Relaxed point defects in TaV2C2 (R-3m)

Each is one defect in a periodic cell, named by the atoms that it adds and removes. Nearby atoms may have rearranged, and its site needn't be the most stable one. Unless it was free, the lattice is the bulk crystal's, which may come from another functional.

Zr in place of one Ta atom (C32Ta15V32Zr), relaxed in r2SCAN:
80
Lattice="6.0398 -3.4871 -7.0086 0 6.9742 -7.0086 6.0398 3.4871 7.0086" pbc="T T T"
V 6.043 1.737 -11.61
V 4.526 4.365 -11.61
V 7.561 4.365 -11.61
V 6.043 3.489 -9.399
C 6.043 0.005 -8.376
C 4.532 2.617 -8.376
C 7.553 2.617 -8.376
C 3.026 5.231 -8.376
C 6.043 5.233 -8.376
C 9.06 5.231 -8.376
Ta 4.528 -0.861 -7.008
Ta 3.023 1.745 -7.007
Ta 6.043 1.747 -7.008
Ta 1.518 4.351 -7.008
Ta 4.535 4.36 -7.008
Ta 7.551 4.36 -7.008
C 6.043 -1.706 -5.607
C 4.533 0.877 -5.638
C 7.553 0.877 -5.638
C 3.026 3.487 -5.638
C 6.043 3.489 -5.643
C 9.06 3.487 -5.638
C 1.544 6.087 -5.607
C 4.536 6.102 -5.638
C 7.55 6.102 -5.638
C 10.542 6.087 -5.607
V 3.023 0.003 -4.613
V 6.043 0.022 -4.599
V 9.062 0.004 -4.613
V 1.514 2.616 -4.613
V 4.535 2.618 -4.616
V 7.551 2.618 -4.616
V 10.571 2.616 -4.613
V 3.041 5.222 -4.599
V 6.043 5.23 -4.616
V 9.045 5.222 -4.599
V 4.534 7.846 -4.613
V 7.551 7.846 -4.613
V 4.535 -0.869 -2.393
V 7.552 -0.869 -2.393
V 6.043 1.748 -2.39
V 3.041 1.756 -2.407
V 9.045 1.756 -2.407
V 1.515 4.361 -2.393
V 4.535 4.359 -2.39
V 7.551 4.359 -2.39
V 10.571 4.361 -2.393
V 3.023 6.974 -2.393
V 6.043 6.955 -2.407
V 9.063 6.974 -2.393
C 1.544 0.891 -1.4
C 4.536 0.875 -1.368
C 7.55 0.875 -1.368
C 10.542 0.891 -1.4
C 3.026 3.491 -1.368
C 6.043 3.489 -1.364
C 9.06 3.49 -1.368
C 4.533 6.101 -1.368
C 7.553 6.101 -1.368
C 6.043 8.684 -1.4
Zr 0.003 0.002 0.001
Ta 3.034 0.002 0.001
Ta 6.043 0.002 0.001
Ta 9.052 0.002 0.001
Ta 1.518 2.626 0.001
Ta 4.535 2.618 0.002
Ta 7.551 2.618 0.002
Ta 3.023 5.232 0.001
Ta 6.043 5.23 0.002
Ta 4.528 7.838 0.001
C 3.026 1.747 1.37
C 6.043 1.745 1.37
C 9.06 1.747 1.37
C 4.532 4.361 1.37
C 7.553 4.361 1.37
C 6.043 6.973 1.37
V 6.043 3.489 2.393
V 4.526 2.613 4.605
V 7.56 2.613 4.604
V 6.043 5.241 4.604
